Relaxed structures from a DFT study of an adlayer of CH3O on Si-terminated NiSi2(111)

They can include metastable forms and reference structures, such as a clean host or a free molecule. Learned potentials proposed many of the starting structures, and made any amorphous part.

A slab (C7H21Ni36O7Si72), relaxed in rev-vdW-DF2 with the first 54 atoms held:
143
Lattice="11.5344 0 0 -5.7672 9.9891 0 0 0 27.5" pbc="T T F"
Si 0 2.22 6
Si 3.845 2.22 6
Si 7.69 2.22 6
Si -1.922 5.55 6
Si 1.922 5.55 6
Si 5.767 5.55 6
Si -3.845 8.879 6
Si 0 8.879 6
Si 3.845 8.879 6
Ni 1.922 1.11 6.785
Ni 5.767 1.11 6.785
Ni 9.612 1.11 6.785
Ni 0 4.44 6.785
Ni 3.845 4.44 6.785
Ni 7.69 4.44 6.785
Ni -1.922 7.769 6.785
Ni 1.922 7.769 6.785
Ni 5.767 7.769 6.785
Si 0 0 7.57
Si 3.845 0 7.57
Si 7.69 0 7.57
Si -1.922 3.33 7.57
Si 1.922 3.33 7.57
Si 5.767 3.33 7.57
Si -3.845 6.659 7.57
Si 0 6.659 7.57
Si 3.845 6.659 7.57
Si 1.922 1.11 9.139
Si 5.767 1.11 9.139
Si 9.612 1.11 9.139
Si 0 4.44 9.139
Si 3.845 4.44 9.139
Si 7.69 4.44 9.139
Si -1.922 7.769 9.139
Si 1.922 7.769 9.139
Si 5.767 7.769 9.139
Ni 0 0 9.924
Ni 3.845 0 9.924
Ni 7.69 0 9.924
Ni -1.922 3.33 9.924
Ni 1.922 3.33 9.924
Ni 5.767 3.33 9.924
Ni -3.845 6.659 9.924
Ni 0 6.659 9.924
Ni 3.845 6.659 9.924
Si 0 2.22 10.709
Si 3.845 2.22 10.709
Si 7.69 2.22 10.709
Si -1.922 5.55 10.709
Si 1.922 5.55 10.709
Si 5.767 5.55 10.709
Si -3.845 8.879 10.709
Si 0 8.879 10.709
Si 3.845 8.879 10.709
Si -1.903 3.315 12.283
Si 1.948 3.311 12.306
Si 5.793 3.312 12.302
Si -3.818 6.644 12.299
Si 0.026 6.646 12.293
Si 3.874 6.645 12.304
Si -5.741 9.971 12.298
Si -1.895 9.97 12.3
Si 1.949 9.976 12.282
Ni 0.014 2.203 13.029
Ni 3.874 2.195 13.035
Ni 7.718 2.2 13.041
Ni -1.897 5.534 13.027
Ni 1.948 5.535 13.033
Ni 5.801 5.532 13.032
Ni -3.814 8.859 13.036
Ni 0.032 8.866 13.029
Ni 3.87 8.869 13.034
Si 1.937 1.097 13.835
Si 0.023 4.425 13.838
Si 3.874 4.423 13.833
Si 1.949 7.755 13.847
Si 5.795 1.091 13.864
Si 9.639 1.089 13.872
Si 7.719 4.425 13.855
Si -1.888 7.752 13.851
Si 5.788 7.754 13.853
Si 0.032 2.189 15.483
Si 3.884 2.18 15.537
Si 7.738 2.193 15.459
Si -1.877 5.54 15.482
Si 1.967 5.522 15.508
Si 5.82 5.517 15.535
Si -3.803 8.847 15.534
Si 3.893 8.85 15.488
Si 0.045 8.859 15.481
Ni 1.946 1.087 16.078
Ni 5.822 1.083 16.129
Ni 0.033 4.41 16.089
Ni 3.894 4.401 16.08
Ni 7.749 4.411 16.113
Ni 1.968 7.75 16.104
Ni 5.808 7.729 16.105
Ni -1.862 7.752 16.102
Ni 9.652 1.079 16.152
Si -1.875 3.317 16.926
Si 1.95 9.951 16.938
Si 1.953 3.326 16.987
Si 5.8 3.32 16.987
Si 0.068 6.627 17.005
Si 3.866 6.6 17.002
Si -3.779 6.659 17.018
Si -5.726 9.929 17.009
Si -1.922 9.977 17.003
O 1.773 3.411 18.632
O 3.724 0.145 18.653
O 5.812 3.38 18.652
O 3.778 6.45 18.652
O 0.223 6.62 18.657
O -3.596 6.669 18.669
O 5.784 9.807 18.668
H 6.962 1.744 19.27
H 7.786 3.339 19.338
H -0.181 9.416 19.313
H 0.426 1.72 19.446
H -0.185 4.698 19.365
H 2.305 7.702 19.437
H 10.234 1.23 19.471
C 6.821 2.82 19.486
H 3.51 4.153 19.525
H 6.198 5.824 19.489
H 3.984 8.362 19.48
C -0.262 0.875 19.593
H 3.304 2.368 19.604
C 2.785 3.337 19.649
C -0.432 5.749 19.587
H -1.524 5.893 19.552
C 3.368 7.455 19.585
C -1.245 9.434 19.61
C 6.904 6.65 19.664
H 6.361 7.607 19.656
H -1.603 8.4 19.716
H 6.497 2.942 20.53
H -0.135 0.465 20.606
H 2.272 3.438 20.617
H -0.057 6.005 20.589
H 7.397 6.514 20.638
H 3.507 7.036 20.593
H -1.343 9.962 20.571

A slab (C8H24Ni36O8Si72), relaxed in rev-vdW-DF2 with the first 54 atoms held:
148
Lattice="11.5344 0 0 -5.7672 9.9891 0 0 0 27.5" pbc="T T F"
Si 0 2.22 6
Si 3.845 2.22 6
Si 7.69 2.22 6
Si -1.922 5.55 6
Si 1.922 5.55 6
Si 5.767 5.55 6
Si -3.845 8.879 6
Si 0 8.879 6
Si 3.845 8.879 6
Ni 1.922 1.11 6.785
Ni 5.767 1.11 6.785
Ni 9.612 1.11 6.785
Ni 0 4.44 6.785
Ni 3.845 4.44 6.785
Ni 7.69 4.44 6.785
Ni -1.922 7.769 6.785
Ni 1.922 7.769 6.785
Ni 5.767 7.769 6.785
Si 0 0 7.57
Si 3.845 0 7.57
Si 7.69 0 7.57
Si -1.922 3.33 7.57
Si 1.922 3.33 7.57
Si 5.767 3.33 7.57
Si -3.845 6.659 7.57
Si 0 6.659 7.57
Si 3.845 6.659 7.57
Si 1.922 1.11 9.139
Si 5.767 1.11 9.139
Si 9.612 1.11 9.139
Si 0 4.44 9.139
Si 3.845 4.44 9.139
Si 7.69 4.44 9.139
Si -1.922 7.769 9.139
Si 1.922 7.769 9.139
Si 5.767 7.769 9.139
Ni 0 0 9.924
Ni 3.845 0 9.924
Ni 7.69 0 9.924
Ni -1.922 3.33 9.924
Ni 1.922 3.33 9.924
Ni 5.767 3.33 9.924
Ni -3.845 6.659 9.924
Ni 0 6.659 9.924
Ni 3.845 6.659 9.924
Si 0 2.22 10.709
Si 3.845 2.22 10.709
Si 7.69 2.22 10.709
Si -1.922 5.55 10.709
Si 1.922 5.55 10.709
Si 5.767 5.55 10.709
Si -3.845 8.879 10.709
Si 0 8.879 10.709
Si 3.845 8.879 10.709
Si -1.896 3.314 12.303
Si 1.949 3.311 12.284
Si 5.793 3.315 12.301
Si -3.816 6.645 12.308
Si 0.029 6.645 12.302
Si 3.869 6.646 12.3
Si -5.741 9.973 12.302
Si -1.892 9.972 12.301
Si 1.949 9.976 12.306
Ni 0.031 2.203 13.028
Ni 3.87 2.202 13.027
Ni 7.714 2.206 13.025
Ni -1.89 5.532 13.032
Ni 1.951 5.527 13.023
Ni 5.792 5.536 13.031
Ni -3.815 8.868 13.029
Ni 0.033 8.864 13.032
Ni 3.869 8.865 13.028
Si 5.791 1.099 13.843
Si 9.637 1.099 13.835
Si 0.029 4.423 13.844
Si 3.874 4.421 13.839
Si 7.718 4.425 13.841
Si 1.95 7.744 13.846
Si -1.895 7.756 13.839
Si 5.793 7.761 13.835
Si 1.951 1.092 13.855
Si 0.043 2.185 15.473
Si 3.9 2.18 15.48
Si 7.736 2.214 15.541
Si -1.858 5.53 15.526
Si 1.979 5.506 15.471
Si 5.814 5.534 15.513
Si -3.799 8.855 15.533
Si 0.06 8.855 15.534
Si 3.878 8.856 15.539
Ni 1.97 1.087 16.117
Ni 5.828 1.089 16.089
Ni 9.645 1.093 16.08
Ni 0.066 4.397 16.099
Ni 3.898 4.393 16.093
Ni 7.747 4.436 16.091
Ni -1.867 7.749 16.087
Ni 1.971 7.711 16.097
Ni 5.806 7.762 16.082
Si 1.976 3.303 16.931
Si 0.018 0.011 16.999
Si -1.872 3.325 16.993
Si 5.833 3.334 17.001
Si -3.821 6.65 17.003
Si 0.036 6.629 16.99
Si 3.91 6.6 16.993
Si 1.973 9.927 17.002
Si -1.876 9.97 16.991
O 3.822 0.144 18.642
O 11.368 0.132 18.649
O -1.925 3.395 18.649
O 3.946 6.365 18.635
O -0.154 6.555 18.643
O 5.934 3.413 18.659
O 7.584 6.823 18.653
O 1.937 9.721 18.656
H 0.109 3.557 19.127
H 7.508 1.7 19.382
H 4.108 4.056 19.439
H 1.535 5.57 19.407
H 4.375 2.274 19.474
H 7.681 4.932 19.544
H 3.864 8.26 19.529
H -4.349 9.066 19.525
H -0.266 9.24 19.514
C 0.849 0.01 19.65
C 7.983 0.741 19.639
H 1.546 0.862 19.597
C -0.86 3.295 19.587
C 4.853 3.259 19.589
H -2.35 5.912 19.64
C 0.896 6.447 19.607
H 1.521 7.352 19.596
H 5.45 7.419 19.61
H -1.781 8.291 19.612
C -1.356 9.304 19.648
H 9.07 0.882 19.722
C 8.085 5.947 19.673
C 4.36 7.285 19.651
H -0.8 2.269 19.978
H -1.065 3.994 20.413
H 0.344 0.003 20.628
H 7.584 0.38 20.599
H 5.282 3.346 20.599
H 0.424 6.335 20.595
H 7.757 6.36 20.639
H 4.078 6.847 20.62
H -1.58 9.767 20.622

A slab (C8H24Ni36O8Si72), relaxed in rev-vdW-DF2 with the first 54 atoms held:
148
Lattice="11.5344 0 0 -5.7672 9.9891 0 0 0 27.5" pbc="T T F"
Si 0 2.22 6
Si 3.845 2.22 6
Si 7.69 2.22 6
Si -1.922 5.55 6
Si 1.922 5.55 6
Si 5.767 5.55 6
Si -3.845 8.879 6
Si 0 8.879 6
Si 3.845 8.879 6
Ni 1.922 1.11 6.785
Ni 5.767 1.11 6.785
Ni 9.612 1.11 6.785
Ni 0 4.44 6.785
Ni 3.845 4.44 6.785
Ni 7.69 4.44 6.785
Ni -1.922 7.769 6.785
Ni 1.922 7.769 6.785
Ni 5.767 7.769 6.785
Si 0 0 7.57
Si 3.845 0 7.57
Si 7.69 0 7.57
Si -1.922 3.33 7.57
Si 1.922 3.33 7.57
Si 5.767 3.33 7.57
Si -3.845 6.659 7.57
Si 0 6.659 7.57
Si 3.845 6.659 7.57
Si 1.922 1.11 9.139
Si 5.767 1.11 9.139
Si 9.612 1.11 9.139
Si 0 4.44 9.139
Si 3.845 4.44 9.139
Si 7.69 4.44 9.139
Si -1.922 7.769 9.139
Si 1.922 7.769 9.139
Si 5.767 7.769 9.139
Ni 0 0 9.924
Ni 3.845 0 9.924
Ni 7.69 0 9.924
Ni -1.922 3.33 9.924
Ni 1.922 3.33 9.924
Ni 5.767 3.33 9.924
Ni -3.845 6.659 9.924
Ni 0 6.659 9.924
Ni 3.845 6.659 9.924
Si 0 2.22 10.709
Si 3.845 2.22 10.709
Si 7.69 2.22 10.709
Si -1.922 5.55 10.709
Si 1.922 5.55 10.709
Si 5.767 5.55 10.709
Si -3.845 8.879 10.709
Si 0 8.879 10.709
Si 3.845 8.879 10.709
Si -1.893 3.317 12.303
Si 1.951 3.317 12.302
Si 5.795 3.311 12.307
Si -3.814 6.643 12.301
Si 0.033 6.648 12.306
Si 3.871 6.641 12.301
Si -5.742 9.973 12.285
Si -1.893 9.973 12.302
Si 1.949 9.972 12.302
Ni 0.031 2.2 13.024
Ni 3.871 2.202 13.03
Ni 7.722 2.201 13.031
Ni -1.886 5.54 13.027
Ni 1.951 5.536 13.032
Ni 5.796 5.532 13.032
Ni -3.82 8.864 13.024
Ni 0.03 8.864 13.033
Ni 3.874 8.859 13.023
Si 1.955 1.094 13.845
Si 9.642 1.088 13.835
Si 0.03 4.42 13.842
Si 3.87 4.423 13.847
Si 7.725 4.425 13.829
Si -1.899 7.76 13.843
Si 5.794 7.751 13.842
Si 5.795 1.096 13.851
Si 1.954 7.755 13.856
Si 0.048 2.186 15.47
Si 3.894 2.192 15.527
Si 7.753 2.191 15.524
Si -1.855 5.535 15.538
Si 1.973 5.516 15.547
Si 5.827 5.516 15.513
Si 3.887 8.835 15.476
Si -3.796 8.851 15.474
Si 0.052 8.86 15.54
Ni 1.968 1.075 16.102
Ni 5.825 1.095 16.104
Ni 9.674 1.059 16.083
Ni 0.052 4.394 16.09
Ni 3.896 4.411 16.099
Ni 7.77 4.415 16.073
Ni 1.972 7.74 16.11
Ni 5.817 7.741 16.097
Ni -1.877 7.76 16.089
Si -5.717 9.952 16.912
Si 3.902 0.001 17.003
Si -1.881 3.278 16.997
Si 1.964 3.275 17.006
Si 5.844 3.34 16.999
Si -3.814 6.633 16.995
Si 0.045 6.614 16.994
Si 3.914 6.616 17.013
Si 1.973 9.965 17.005
O 6.059 3.47 18.636
O -0.072 6.449 18.643
O 7.577 6.735 18.646
O 3.978 0.091 18.667
O 1.964 3.087 18.661
O 9.575 3.183 18.656
O 3.949 6.523 18.676
O 2.121 9.91 18.661
H -0.155 2.276 19.238
H 2.112 0.647 19.426
H 9.92 1.246 19.362
H 2.358 4.997 19.442
H 5.466 7.771 19.387
H -3.324 8.864 19.422
H 6.117 0.68 19.477
C -1.227 2.271 19.483
H 4.354 2.588 19.485
H -2.248 5.878 19.51
H 1.372 7.663 19.543
H 3.797 8.449 19.486
H 7.554 1.74 19.633
H 7.803 4.871 19.559
C -3.341 5.895 19.636
C 0.31 7.397 19.643
C 4.407 7.538 19.581
H -0.301 8.31 19.567
C -2.884 9.862 19.571
C 7.203 0.698 19.65
C 5.08 3.393 19.674
C 1.757 4.101 19.654
H 0.696 4.385 19.693
H 4.553 4.355 19.753
H -1.364 2.594 20.526
H 7.427 0.246 20.629
H 5.614 3.19 20.615
H 2.064 3.674 20.621
H -3.595 6.321 20.619
H 0.138 6.925 20.623
H 4.305 7.132 20.599
H -2.48 9.938 20.592

A slab (C8H24Ni36O8Si72), relaxed in rev-vdW-DF2 with the first 54 atoms held:
148
Lattice="11.5344 0 0 -5.7672 9.9891 0 0 0 27.5" pbc="T T F"
Si 0 2.22 6
Si 3.845 2.22 6
Si 7.69 2.22 6
Si -1.922 5.55 6
Si 1.922 5.55 6
Si 5.767 5.55 6
Si -3.845 8.879 6
Si 0 8.879 6
Si 3.845 8.879 6
Ni 1.922 1.11 6.785
Ni 5.767 1.11 6.785
Ni 9.612 1.11 6.785
Ni 0 4.44 6.785
Ni 3.845 4.44 6.785
Ni 7.69 4.44 6.785
Ni -1.922 7.769 6.785
Ni 1.922 7.769 6.785
Ni 5.767 7.769 6.785
Si 0 0 7.57
Si 3.845 0 7.57
Si 7.69 0 7.57
Si -1.922 3.33 7.57
Si 1.922 3.33 7.57
Si 5.767 3.33 7.57
Si -3.845 6.659 7.57
Si 0 6.659 7.57
Si 3.845 6.659 7.57
Si 1.922 1.11 9.139
Si 5.767 1.11 9.139
Si 9.612 1.11 9.139
Si 0 4.44 9.139
Si 3.845 4.44 9.139
Si 7.69 4.44 9.139
Si -1.922 7.769 9.139
Si 1.922 7.769 9.139
Si 5.767 7.769 9.139
Ni 0 0 9.924
Ni 3.845 0 9.924
Ni 7.69 0 9.924
Ni -1.922 3.33 9.924
Ni 1.922 3.33 9.924
Ni 5.767 3.33 9.924
Ni -3.845 6.659 9.924
Ni 0 6.659 9.924
Ni 3.845 6.659 9.924
Si 0 2.22 10.709
Si 3.845 2.22 10.709
Si 7.69 2.22 10.709
Si -1.922 5.55 10.709
Si 1.922 5.55 10.709
Si 5.767 5.55 10.709
Si -3.845 8.879 10.709
Si 0 8.879 10.709
Si 3.845 8.879 10.709
Si -1.893 3.31 12.303
Si 1.946 3.313 12.301
Si 5.793 3.316 12.31
Si -3.817 6.64 12.3
Si 0.023 6.646 12.304
Si 3.865 6.649 12.302
Si -5.738 9.969 12.284
Si -1.893 9.975 12.3
Si 1.948 9.979 12.302
Ni 0.032 2.19 13.028
Ni 3.868 2.205 13.032
Ni 7.72 2.207 13.037
Ni -1.895 5.53 13.026
Ni 1.941 5.536 13.027
Ni 5.79 5.54 13.027
Ni -3.813 8.861 13.025
Ni 0.029 8.865 13.027
Ni 3.873 8.871 13.027
Si 5.792 1.094 13.839
Si 0.023 4.411 13.832
Si 3.867 4.428 13.832
Si 7.712 4.429 13.847
Si -1.894 7.751 13.84
Si 1.953 7.759 13.84
Si 5.793 7.757 13.834
Si 1.956 1.089 13.856
Si 9.64 1.096 13.857
Si 0.065 2.169 15.478
Si 3.9 2.196 15.532
Si 7.744 2.197 15.533
Si -1.878 5.504 15.531
Si 1.95 5.519 15.53
Si 5.803 5.537 15.522
Si -3.779 8.838 15.468
Si 0.053 8.848 15.535
Si 3.89 8.857 15.481
Ni 1.991 1.057 16.12
Ni 5.821 1.083 16.087
Ni 9.673 1.085 16.118
Ni 0.039 4.375 16.076
Ni 3.877 4.428 16.078
Ni 7.717 4.423 16.099
Ni -1.854 7.718 16.085
Ni 1.979 7.74 16.088
Ni 5.818 7.764 16.084
Si -5.711 9.965 16.937
Si -1.907 3.316 16.998
Si 1.976 3.284 16.986
Si 5.799 3.303 16.995
Si 0.064 6.582 17.002
Si 3.906 6.635 16.995
Si -3.81 6.668 16.994
Si -1.869 9.924 17.006
Si 1.967 9.949 16.988
O 1.941 3.109 18.632
O 5.638 3.171 18.645
O 0.091 6.333 18.648
O 7.539 6.812 18.638
O 2.058 9.806 18.639
O 9.45 3.35 18.659
O 3.981 6.565 18.655
O -1.777 9.736 18.659
H -0.68 1.917 19.282
H 5.468 7.842 19.38
H 3.792 8.508 19.419
H 2.325 0.709 19.486
H 7.299 4.073 19.536
H 3.45 4.283 19.474
H -2.396 5.733 19.47
C 4.406 7.604 19.549
H -0.097 8.238 19.507
H 6.264 0.852 19.561
H 7.849 1.684 19.574
C -1.123 2.875 19.606
C 2.404 4 19.649
C 6.205 4.027 19.644
H 5.788 5.042 19.57
C -2.999 6.636 19.649
C 3.397 0.551 19.682
C 7.35 0.707 19.65
H 3.896 1.531 19.738
H -0.322 3.615 19.732
H 1.786 4.91 19.673
C 0.433 7.286 19.662
H -2.34 7.516 19.675
H 1.516 7.472 19.659
H 3.525 0.014 20.634
H 7.585 0.249 20.624
H 9.888 2.725 20.563
H 2.317 3.47 20.61
H 5.95 3.594 20.624
H -3.524 6.541 20.612
H 0.133 6.853 20.629
H 4.278 7.219 20.573

A slab (C8H24Ni36O8Si72), relaxed in rev-vdW-DF2 with the first 54 atoms held:
148
Lattice="11.5344 0 0 -5.7672 9.9891 0 0 0 27.5" pbc="T T F"
Si 0 2.22 6
Si 3.845 2.22 6
Si 7.69 2.22 6
Si -1.922 5.55 6
Si 1.922 5.55 6
Si 5.767 5.55 6
Si -3.845 8.879 6
Si 0 8.879 6
Si 3.845 8.879 6
Ni 1.922 1.11 6.785
Ni 5.767 1.11 6.785
Ni 9.612 1.11 6.785
Ni 0 4.44 6.785
Ni 3.845 4.44 6.785
Ni 7.69 4.44 6.785
Ni -1.922 7.769 6.785
Ni 1.922 7.769 6.785
Ni 5.767 7.769 6.785
Si 0 0 7.57
Si 3.845 0 7.57
Si 7.69 0 7.57
Si -1.922 3.33 7.57
Si 1.922 3.33 7.57
Si 5.767 3.33 7.57
Si -3.845 6.659 7.57
Si 0 6.659 7.57
Si 3.845 6.659 7.57
Si 1.922 1.11 9.139
Si 5.767 1.11 9.139
Si 9.612 1.11 9.139
Si 0 4.44 9.139
Si 3.845 4.44 9.139
Si 7.69 4.44 9.139
Si -1.922 7.769 9.139
Si 1.922 7.769 9.139
Si 5.767 7.769 9.139
Ni 0 0 9.924
Ni 3.845 0 9.924
Ni 7.69 0 9.924
Ni -1.922 3.33 9.924
Ni 1.922 3.33 9.924
Ni 5.767 3.33 9.924
Ni -3.845 6.659 9.924
Ni 0 6.659 9.924
Ni 3.845 6.659 9.924
Si 0 2.22 10.709
Si 3.845 2.22 10.709
Si 7.69 2.22 10.709
Si -1.922 5.55 10.709
Si 1.922 5.55 10.709
Si 5.767 5.55 10.709
Si -3.845 8.879 10.709
Si 0 8.879 10.709
Si 3.845 8.879 10.709
Si -1.895 3.308 12.305
Si 1.952 3.314 12.302
Si 5.795 3.316 12.302
Si -3.816 6.641 12.3
Si 0.027 6.64 12.303
Si 3.87 6.65 12.285
Si -5.739 9.975 12.301
Si -1.894 9.974 12.308
Si 1.947 9.977 12.302
Ni 0.03 2.203 13.028
Ni 3.876 2.206 13.034
Ni 7.718 2.204 13.031
Ni -1.895 5.523 13.027
Ni 1.956 5.534 13.027
Ni 5.79 5.541 13.022
Ni -3.817 8.86 13.031
Ni 0.03 8.86 13.028
Ni 3.872 8.868 13.027
Si 1.949 1.094 13.836
Si 0.034 4.424 13.841
Si 3.876 4.423 13.848
Si 7.706 4.427 13.837
Si -1.894 7.748 13.831
Si 1.953 7.754 13.838
Si 5.794 7.758 13.844
Si 5.797 1.091 13.851
Si 9.639 1.096 13.852
Si 0.053 2.193 15.542
Si 3.904 2.191 15.527
Si 7.732 2.189 15.541
Si -1.881 5.501 15.529
Si 1.974 5.52 15.478
Si 5.809 5.536 15.469
Si -3.784 8.846 15.522
Si 0.058 8.833 15.523
Si 3.898 8.871 15.476
Ni 1.98 1.079 16.083
Ni 5.821 1.058 16.105
Ni 9.664 1.099 16.104
Ni 0.058 4.414 16.089
Ni 3.901 4.418 16.106
Ni 7.708 4.415 16.082
Ni -1.862 7.713 16.076
Ni 1.995 7.735 16.09
Ni 5.81 7.754 16.101
Si 3.903 6.632 16.923
Si -1.904 3.341 17.007
Si 1.968 3.299 16.987
Si 5.805 3.272 16.996
Si -3.808 6.649 16.992
Si 0.063 6.64 16.996
Si -1.881 9.944 16.995
Si 1.992 9.931 17.001
Si -5.702 9.965 17.008
O 1.91 3.44 18.638
O 7.552 6.746 18.638
O -2.074 9.854 18.639
O 0.11 0.056 18.671
O 5.712 3.127 18.658
O 9.445 3.5 18.654
O 0.044 6.728 18.657
O 2.042 9.725 18.654
H 5.081 5.04 19.252
H 7.474 1.676 19.395
H 1.652 5.607 19.402
H -2.145 7.373 19.413
H 1.883 7.397 19.388
H 4.31 8.842 19.383
H 1.96 1.542 19.52
H -0.544 2.349 19.491
C 1.159 6.581 19.547
H 5.955 8.126 19.49
C 8.024 0.755 19.637
H 5.25 0.879 19.587
C 2.388 2.547 19.65
H 3.485 2.482 19.615
H -0.358 4.126 19.633
C 5.733 4.213 19.588
H -0.358 9.08 19.552
C 5.374 9.055 19.58
H 9.096 0.984 19.71
C -1.081 3.298 19.651
H 6.757 4.593 19.706
C -2.978 6.703 19.656
C -1.066 9.917 19.651
H -2.593 5.677 19.766
H 7.672 0.359 20.602
H 2.077 2.964 20.621
H -1.588 3.27 20.628
H 5.363 3.832 20.552
H 0.763 6.641 20.572
H -3.453 7.025 20.595
H 5.478 9.466 20.596
H -1.578 9.851 20.623

A slab (C9H27Ni36O9Si72), relaxed in rev-vdW-DF2 with the first 54 atoms held:
153
Lattice="11.5344 0 0 -5.7672 9.9891 0 0 0 27.5" pbc="T T F"
Si 0 2.22 6
Si 3.845 2.22 6
Si 7.69 2.22 6
Si -1.922 5.55 6
Si 1.922 5.55 6
Si 5.767 5.55 6
Si -3.845 8.879 6
Si 0 8.879 6
Si 3.845 8.879 6
Ni 1.922 1.11 6.785
Ni 5.767 1.11 6.785
Ni 9.612 1.11 6.785
Ni 0 4.44 6.785
Ni 3.845 4.44 6.785
Ni 7.69 4.44 6.785
Ni -1.922 7.769 6.785
Ni 1.922 7.769 6.785
Ni 5.767 7.769 6.785
Si 0 0 7.57
Si 3.845 0 7.57
Si 7.69 0 7.57
Si -1.922 3.33 7.57
Si 1.922 3.33 7.57
Si 5.767 3.33 7.57
Si -3.845 6.659 7.57
Si 0 6.659 7.57
Si 3.845 6.659 7.57
Si 1.922 1.11 9.139
Si 5.767 1.11 9.139
Si 9.612 1.11 9.139
Si 0 4.44 9.139
Si 3.845 4.44 9.139
Si 7.69 4.44 9.139
Si -1.922 7.769 9.139
Si 1.922 7.769 9.139
Si 5.767 7.769 9.139
Ni 0 0 9.924
Ni 3.845 0 9.924
Ni 7.69 0 9.924
Ni -1.922 3.33 9.924
Ni 1.922 3.33 9.924
Ni 5.767 3.33 9.924
Ni -3.845 6.659 9.924
Ni 0 6.659 9.924
Ni 3.845 6.659 9.924
Si 0 2.22 10.709
Si 3.845 2.22 10.709
Si 7.69 2.22 10.709
Si -1.922 5.55 10.709
Si 1.922 5.55 10.709
Si 5.767 5.55 10.709
Si -3.845 8.879 10.709
Si 0 8.879 10.709
Si 3.845 8.879 10.709
Si -1.892 3.308 12.305
Si 1.949 3.315 12.305
Si 5.792 3.319 12.305
Si -3.814 6.638 12.305
Si 0.027 6.645 12.305
Si 3.869 6.648 12.305
Si -5.737 9.967 12.305
Si -1.896 9.975 12.305
Si 1.947 9.978 12.305
Ni 0.033 2.195 13.024
Ni 3.871 2.206 13.024
Ni 7.714 2.209 13.024
Ni -1.89 5.524 13.024
Ni 1.949 5.536 13.024
Ni 5.792 5.539 13.024
Ni -3.812 8.854 13.024
Ni 0.026 8.866 13.024
Ni 3.869 8.869 13.024
Si 1.954 1.087 13.833
Si 5.794 1.096 13.833
Si 9.637 1.099 13.834
Si 0.032 4.417 13.833
Si 3.872 4.425 13.833
Si 7.715 4.428 13.834
Si -1.89 7.746 13.833
Si 1.949 7.755 13.833
Si 5.792 7.758 13.834
Si 0.075 2.167 15.521
Si 3.906 2.187 15.525
Si 7.737 2.212 15.523
Si -1.848 5.496 15.521
Si 1.984 5.516 15.525
Si 5.815 5.541 15.523
Si -3.77 8.826 15.521
Si 0.062 8.846 15.525
Si 3.892 8.871 15.523
Ni 2.003 1.046 16.079
Ni 5.827 1.08 16.079
Ni 9.657 1.107 16.08
Ni 0.08 4.376 16.079
Ni 3.904 4.41 16.079
Ni 7.735 4.437 16.08
Ni -1.842 7.706 16.079
Ni 1.982 7.739 16.079
Ni 5.812 7.766 16.081
Si 0.04 0.003 16.99
Si -1.883 3.333 16.991
Si 2.005 3.256 16.994
Si 5.831 3.293 16.988
Si 0.083 6.586 16.994
Si 3.909 6.623 16.988
Si -3.805 6.662 16.99
Si -1.84 9.915 16.994
Si 1.986 9.952 16.989
O 11.387 0.153 18.638
O 2.026 3.01 18.64
O 5.794 3.124 18.642
O 9.465 3.482 18.639
O 0.102 6.34 18.64
O 3.874 6.452 18.642
O 7.543 6.812 18.638
O -1.82 9.669 18.64
O 1.949 9.783 18.642
H -0.433 2.444 19.443
H -2.357 5.773 19.443
H -4.28 9.102 19.444
H 3.778 1.575 19.518
H 7.698 1.711 19.486
H 1.858 4.907 19.515
H 5.776 5.041 19.484
H -0.071 8.233 19.521
H 3.854 8.371 19.482
C 8.159 0.725 19.634
H 9.254 0.822 19.598
C -1.062 3.322 19.644
C 6.236 4.055 19.634
H 7.331 4.152 19.599
C -2.986 6.651 19.645
C 4.313 7.384 19.635
H 5.408 7.48 19.605
C -4.908 9.981 19.644
C 4.284 0.612 19.672
H 5.37 0.781 19.693
H 1.49 0.892 19.683
C 2.361 3.943 19.672
H 3.447 4.109 19.696
H -0.433 4.223 19.683
C 0.439 7.272 19.672
H 1.524 7.446 19.687
H -2.356 7.552 19.684
H 3.958 0.172 20.628
H 7.857 0.322 20.615
H -1.579 3.19 20.608
H 2.031 3.505 20.628
H 5.933 3.653 20.614
H -3.503 6.518 20.608
H 0.119 6.83 20.629
H 4.003 6.984 20.614
H -5.426 9.85 20.608
